Relaxed structures from a DFT study of Pt(CH2CHCH2)2 adsorbed on Si-terminated PtSi(011) (axes b < a < c)

They can include metastable forms and reference structures, such as a clean host or a free molecule. Learned potentials proposed many of the starting structures, and made any amorphous part.

A slab (C6H10Pt49Si48), relaxed in rev-vdW-DF2 with the first 48 atoms held:
113
Lattice="13.2958 0 0 -5.9615 11.8844 0 0 0 25" pbc="T T F"
Si 6.135 1.099 6
Si 12.101 1.52 6
Si 1.321 4.07 6
Si 7.286 4.491 6
Si -3.494 7.041 6
Si 2.472 7.462 6
Si 4.988 10.012 6
Si -2.342 10.433 6
Pt 3.877 0.831 6.859
Pt 8.06 2.352 6.859
Pt -0.938 3.802 6.859
Pt 3.245 5.323 6.859
Pt 7.544 6.773 6.859
Pt -1.569 8.294 6.859
Pt 2.729 9.744 6.859
Pt 6.912 11.265 6.859
Pt 10.164 0.376 7.21
Pt 1.167 1.826 7.21
Pt 5.35 3.347 7.21
Pt 9.648 4.797 7.21
Pt 0.535 6.318 7.21
Pt 4.834 7.768 7.21
Pt -4.279 9.289 7.21
Pt 0.019 10.739 7.21
Si 7.906 0.108 8.069
Si 10.422 2.658 8.069
Si 3.091 3.079 8.069
Si 5.607 5.629 8.069
Si -1.723 6.051 8.069
Si 0.793 8.601 8.069
Si 6.758 9.022 8.069
Si -4.021 11.572 8.069
Si 4.608 0.151 9.099
Si 7.124 2.701 9.099
Si -0.206 3.122 9.099
Si 2.31 5.672 9.099
Si 8.275 6.093 9.099
Si -2.505 8.643 9.099
Si 3.461 9.065 9.099
Si 5.977 11.615 9.099
Pt 0.567 0.984 9.958
Pt 4.866 2.433 9.958
Pt 9.049 3.955 9.958
Pt 0.051 5.405 9.958
Pt 4.234 6.926 9.958
Pt 8.533 8.376 9.958
Pt -0.58 9.897 9.958
Pt 3.719 11.347 9.958
Pt 6.949 0.473 10.262
Pt 11.172 1.97 10.256
Pt 2.136 3.442 10.279
Pt 6.361 4.938 10.28
Pt -2.676 6.409 10.263
Pt 1.546 7.91 10.262
Pt 5.798 9.391 10.252
Pt -3.269 10.875 10.281
Si 2.854 1.298 11.129
Si 8.932 1.645 11.117
Si -1.964 4.266 11.121
Si 4.13 4.602 11.122
Si 6.519 7.251 11.081
Si -0.681 7.578 11.121
Si 1.687 10.215 11.125
Si 7.775 10.574 11.09
Si -0.449 1.204 12.291
Si 5.498 1.668 12.305
Si 8.032 4.183 12.28
Si 0.721 4.605 12.288
Si 3.226 7.168 12.301
Si 9.226 7.567 12.256
Si -1.599 10.141 12.289
Si 4.354 10.573 12.274
Pt 10.511 0.997 13.015
Pt 10.028 5.384 13.034
Pt 5.193 8.387 13.004
Pt 0.366 11.359 13.036
Pt 1.517 2.399 13.072
Pt 5.699 3.959 13.129
Pt 0.912 6.912 13.061
Pt -3.916 9.862 13.088
Pt 3.553 0.43 13.235
Pt 7.81 1.916 13.203
Pt -1.235 3.391 13.21
Pt 3.029 4.873 13.217
Pt 7.256 6.363 13.156
Pt -1.783 7.841 13.203
Pt 2.411 9.344 13.209
Pt 6.676 10.805 13.184
Si 5.002 6.17 14.133
Si 7.522 8.598 14.057
Si 1.273 0.118 14.163
Si 3.802 2.708 14.171
Si 9.767 3.143 14.168
Si -0.997 5.68 14.163
Si 0.141 9.092 14.177
Si 2.636 11.639 14.152
H 11.569 0.485 15.52
Pt 6.205 9.522 15.701
C 4.809 6.643 15.982
C 1.029 0.137 16.069
H 3.852 7.175 16.104
C 5.832 11.698 16.349
H 1.095 1.194 16.387
H 6.937 6.941 16.427
H 4.743 5.695 16.549
C 5.972 7.453 16.508
H -4.024 11.527 16.451
C 7.139 11.413 16.71
H 5.017 11.521 17.057
C 5.866 8.44 17.523
H 7.314 10.989 17.704
H 4.876 8.707 17.911
H 6.695 8.584 18.221

A slab (C6H10Pt49Si48), relaxed in rev-vdW-DF2 with the first 48 atoms held:
113
Lattice="13.2958 0 0 -5.9615 11.8844 0 0 0 25" pbc="T T F"
Si 6.135 1.099 6
Si 12.101 1.52 6
Si 1.321 4.07 6
Si 7.286 4.491 6
Si -3.494 7.041 6
Si 2.472 7.462 6
Si 4.988 10.012 6
Si -2.342 10.433 6
Pt 3.877 0.831 6.859
Pt 8.06 2.352 6.859
Pt -0.938 3.802 6.859
Pt 3.245 5.323 6.859
Pt 7.544 6.773 6.859
Pt -1.569 8.294 6.859
Pt 2.729 9.744 6.859
Pt 6.912 11.265 6.859
Pt 10.164 0.376 7.21
Pt 1.167 1.826 7.21
Pt 5.35 3.347 7.21
Pt 9.648 4.797 7.21
Pt 0.535 6.318 7.21
Pt 4.834 7.768 7.21
Pt -4.279 9.289 7.21
Pt 0.019 10.739 7.21
Si 7.906 0.108 8.069
Si 10.422 2.658 8.069
Si 3.091 3.079 8.069
Si 5.607 5.629 8.069
Si -1.723 6.051 8.069
Si 0.793 8.601 8.069
Si 6.758 9.022 8.069
Si -4.021 11.572 8.069
Si 4.608 0.151 9.099
Si 7.124 2.701 9.099
Si -0.206 3.122 9.099
Si 2.31 5.672 9.099
Si 8.275 6.093 9.099
Si -2.505 8.643 9.099
Si 3.461 9.065 9.099
Si 5.977 11.615 9.099
Pt 0.567 0.984 9.958
Pt 4.866 2.433 9.958
Pt 9.049 3.955 9.958
Pt 0.051 5.405 9.958
Pt 4.234 6.926 9.958
Pt 8.533 8.376 9.958
Pt -0.58 9.897 9.958
Pt 3.719 11.347 9.958
Pt 6.355 4.92 10.247
Pt 6.953 0.47 10.258
Pt 11.179 1.969 10.266
Pt 2.137 3.452 10.274
Pt -2.672 6.414 10.257
Pt 1.548 7.911 10.265
Pt 5.8 9.38 10.284
Pt -3.269 10.879 10.265
Si 2.84 1.301 11.093
Si 8.95 1.63 11.122
Si -1.963 4.269 11.121
Si 4.133 4.626 11.126
Si 6.525 7.222 11.092
Si -0.686 7.582 11.123
Si 1.694 10.215 11.119
Si 7.787 10.566 11.118
Si -0.418 1.226 12.296
Si 5.534 1.655 12.299
Si 8.065 4.186 12.261
Si 0.732 4.61 12.292
Si 3.24 7.174 12.286
Si 9.192 7.576 12.287
Si -1.581 10.133 12.28
Si 4.398 10.546 12.294
Pt 10.548 0.977 13.048
Pt 10.041 5.397 13.026
Pt 0.905 6.926 13.036
Pt -3.922 9.879 13.034
Pt 1.554 2.426 13.099
Pt 5.743 3.964 13.051
Pt 5.191 8.349 13.125
Pt 0.389 11.349 13.054
Pt 3.563 0.426 13.171
Pt 7.841 1.898 13.197
Pt -1.222 3.398 13.206
Pt 3.029 4.915 13.216
Pt 7.245 6.364 13.168
Pt -1.797 7.847 13.209
Pt 2.43 9.35 13.197
Pt 6.691 10.83 13.218
Si 3.807 2.764 14.089
Si 7.449 8.67 14.101
Si 1.289 0.169 14.162
Si 9.778 3.15 14.162
Si -0.994 5.692 14.167
Si 4.963 6.106 14.239
Si 0.146 9.087 14.16
Si 2.673 11.633 14.168
Pt 6.566 5.084 15.67
H 9.019 6.543 15.706
H 6.36 2.303 15.871
C 4.201 2.704 15.946
C 7.674 8.276 15.942
C 8.081 6.85 16.179
H 3.956 1.693 16.319
C 5.628 3.014 16.27
H 3.513 3.414 16.436
H 6.716 8.507 16.438
H 8.441 8.952 16.364
C 7.636 6.106 17.277
C 6.014 3.8 17.36
H 8.293 5.34 17.697
H 6.952 3.581 17.872
H 5.249 4.29 17.969
H 6.922 6.546 17.979

A slab (C6H10Pt49Si48), relaxed in rev-vdW-DF2 with the first 48 atoms held:
113
Lattice="13.2958 0 0 -5.9615 11.8844 0 0 0 25" pbc="T T F"
Si 6.135 1.099 6
Si 12.101 1.52 6
Si 1.321 4.07 6
Si 7.286 4.491 6
Si -3.494 7.041 6
Si 2.472 7.462 6
Si 4.988 10.012 6
Si -2.342 10.433 6
Pt 3.877 0.831 6.859
Pt 8.06 2.352 6.859
Pt -0.938 3.802 6.859
Pt 3.245 5.323 6.859
Pt 7.544 6.773 6.859
Pt -1.569 8.294 6.859
Pt 2.729 9.744 6.859
Pt 6.912 11.265 6.859
Pt 10.164 0.376 7.21
Pt 1.167 1.826 7.21
Pt 5.35 3.347 7.21
Pt 9.648 4.797 7.21
Pt 0.535 6.318 7.21
Pt 4.834 7.768 7.21
Pt -4.279 9.289 7.21
Pt 0.019 10.739 7.21
Si 7.906 0.108 8.069
Si 10.422 2.658 8.069
Si 3.091 3.079 8.069
Si 5.607 5.629 8.069
Si -1.723 6.051 8.069
Si 0.793 8.601 8.069
Si 6.758 9.022 8.069
Si -4.021 11.572 8.069
Si 4.608 0.151 9.099
Si 7.124 2.701 9.099
Si -0.206 3.122 9.099
Si 2.31 5.672 9.099
Si 8.275 6.093 9.099
Si -2.505 8.643 9.099
Si 3.461 9.065 9.099
Si 5.977 11.615 9.099
Pt 0.567 0.984 9.958
Pt 4.866 2.433 9.958
Pt 9.049 3.955 9.958
Pt 0.051 5.405 9.958
Pt 4.234 6.926 9.958
Pt 8.533 8.376 9.958
Pt -0.58 9.897 9.958
Pt 3.719 11.347 9.958
Pt 6.952 0.474 10.261
Pt 11.181 1.967 10.263
Pt 2.133 3.447 10.273
Pt 6.352 4.918 10.266
Pt -2.674 6.411 10.263
Pt 1.541 7.909 10.262
Pt 5.796 9.393 10.273
Pt -3.268 10.876 10.275
Si 2.837 1.302 11.105
Si 8.954 1.629 11.114
Si -1.965 4.267 11.123
Si 4.122 4.618 11.114
Si 6.536 7.234 11.055
Si -0.69 7.58 11.127
Si 1.692 10.217 11.118
Si 7.791 10.563 11.124
Si -0.394 1.218 12.304
Si 5.539 1.656 12.305
Si 8.073 4.163 12.27
Si 0.732 4.607 12.29
Si 3.201 7.182 12.255
Si 9.208 7.569 12.287
Si -1.586 10.133 12.286
Si 4.394 10.561 12.282
Pt 10.568 0.971 13.045
Pt 10.045 5.386 13.043
Pt 0.897 6.926 13.044
Pt 5.205 8.359 13.041
Pt 1.572 2.425 13.129
Pt 5.744 3.956 13.099
Pt 7.263 6.345 13.112
Pt -3.923 9.862 13.071
Pt 0.387 11.346 13.055
Pt 3.568 0.423 13.18
Pt 7.856 1.88 13.194
Pt -1.205 3.389 13.199
Pt 3.022 4.898 13.216
Pt -1.796 7.847 13.218
Pt 2.429 9.353 13.197
Pt 6.702 10.815 13.226
Si 4.92 6.177 14.039
Si 3.846 2.761 14.147
Si 7.453 8.62 14.111
Si 1.296 0.163 14.167
Si 9.808 3.132 14.157
Si -0.994 5.685 14.176
Si 0.145 9.094 14.167
Si 2.685 11.627 14.175
Pt 6.219 5.281 15.697
H 6.955 2.435 15.751
C 4.177 2.483 16.023
C 7.615 8.152 15.963
H 4.423 1.411 16.109
H 8.565 7.612 16.103
H 5.473 7.869 16.325
H 3.195 2.63 16.5
C 6.586 3.135 16.503
C 6.433 7.354 16.458
H 7.678 9.101 16.529
C 5.236 3.279 16.73
H 7.315 3.469 17.249
C 6.483 6.389 17.501
H 4.908 3.832 17.615
H 7.452 6.129 17.942
H 5.623 6.271 18.165

A slab (C6H10Pt49Si48), relaxed in rev-vdW-DF2 with the first 48 atoms held:
113
Lattice="13.2958 0 0 -5.9615 11.8844 0 0 0 25" pbc="T T F"
Si 6.135 1.099 6
Si 12.101 1.52 6
Si 1.321 4.07 6
Si 7.286 4.491 6
Si -3.494 7.041 6
Si 2.472 7.462 6
Si 4.988 10.012 6
Si -2.342 10.433 6
Pt 3.877 0.831 6.859
Pt 8.06 2.352 6.859
Pt -0.938 3.802 6.859
Pt 3.245 5.323 6.859
Pt 7.544 6.773 6.859
Pt -1.569 8.294 6.859
Pt 2.729 9.744 6.859
Pt 6.912 11.265 6.859
Pt 10.164 0.376 7.21
Pt 1.167 1.826 7.21
Pt 5.35 3.347 7.21
Pt 9.648 4.797 7.21
Pt 0.535 6.318 7.21
Pt 4.834 7.768 7.21
Pt -4.279 9.289 7.21
Pt 0.019 10.739 7.21
Si 7.906 0.108 8.069
Si 10.422 2.658 8.069
Si 3.091 3.079 8.069
Si 5.607 5.629 8.069
Si -1.723 6.051 8.069
Si 0.793 8.601 8.069
Si 6.758 9.022 8.069
Si -4.021 11.572 8.069
Si 4.608 0.151 9.099
Si 7.124 2.701 9.099
Si -0.206 3.122 9.099
Si 2.31 5.672 9.099
Si 8.275 6.093 9.099
Si -2.505 8.643 9.099
Si 3.461 9.065 9.099
Si 5.977 11.615 9.099
Pt 0.567 0.984 9.958
Pt 4.866 2.433 9.958
Pt 9.049 3.955 9.958
Pt 0.051 5.405 9.958
Pt 4.234 6.926 9.958
Pt 8.533 8.376 9.958
Pt -0.58 9.897 9.958
Pt 3.719 11.347 9.958
Pt 6.953 0.477 10.244
Pt 11.169 1.968 10.26
Pt 2.137 3.431 10.283
Pt 6.353 4.944 10.27
Pt -2.682 6.412 10.257
Pt 1.557 7.904 10.277
Pt 5.796 9.392 10.269
Pt -3.263 10.884 10.273
Si 8.936 1.647 11.116
Si -1.976 4.273 11.122
Si 4.115 4.615 11.13
Si 6.493 7.247 11.102
Si -0.676 7.562 11.101
Si 1.724 10.21 11.101
Si 7.794 10.57 11.079
Si 2.856 1.296 11.168
Si -0.451 1.252 12.274
Si 5.504 1.655 12.285
Si 8.028 4.199 12.285
Si 0.691 4.633 12.312
Si 3.199 7.175 12.303
Si 9.17 7.59 12.283
Si -1.593 10.147 12.259
Si 4.368 10.563 12.283
Pt 10.522 0.992 13.039
Pt 5.699 3.964 13.035
Pt 9.987 5.413 13.046
Pt -3.902 9.883 13.039
Pt 0.411 11.345 12.952
Pt 1.517 2.424 13.115
Pt 0.872 6.947 13.128
Pt 5.181 8.367 13.085
Pt 6.674 10.84 13.147
Pt 7.816 1.905 13.192
Pt -1.269 3.413 13.211
Pt 2.984 4.886 13.207
Pt 7.207 6.389 13.194
Pt -1.814 7.84 13.156
Pt 2.431 9.364 13.227
Pt 3.594 0.413 13.274
Si 1.262 0.147 14.136
Si 7.455 8.709 14.092
Si 0.111 9.138 14.089
Si 3.803 2.749 14.186
Si 9.746 3.147 14.172
Si -1.032 5.695 14.167
Si 4.93 6.122 14.181
Si 2.664 11.646 14.154
H -0.564 11.74 15.473
Pt -3.31 10.989 15.739
C -0.354 9.581 15.892
C 7.789 8.727 15.972
C -0.99 10.938 16.08
H 8.631 8.057 16.207
H -0.958 8.773 16.337
H 7.209 10.825 16.294
H 6.876 8.31 16.438
H 0.62 9.586 16.423
C 8.025 10.119 16.483
C -1.694 11.31 17.223
H 4.178 0.485 17.48
C -4.381 10.417 17.531
H -3.848 9.599 18.023
H -1.806 10.609 18.052
H -4.542 11.307 18.144
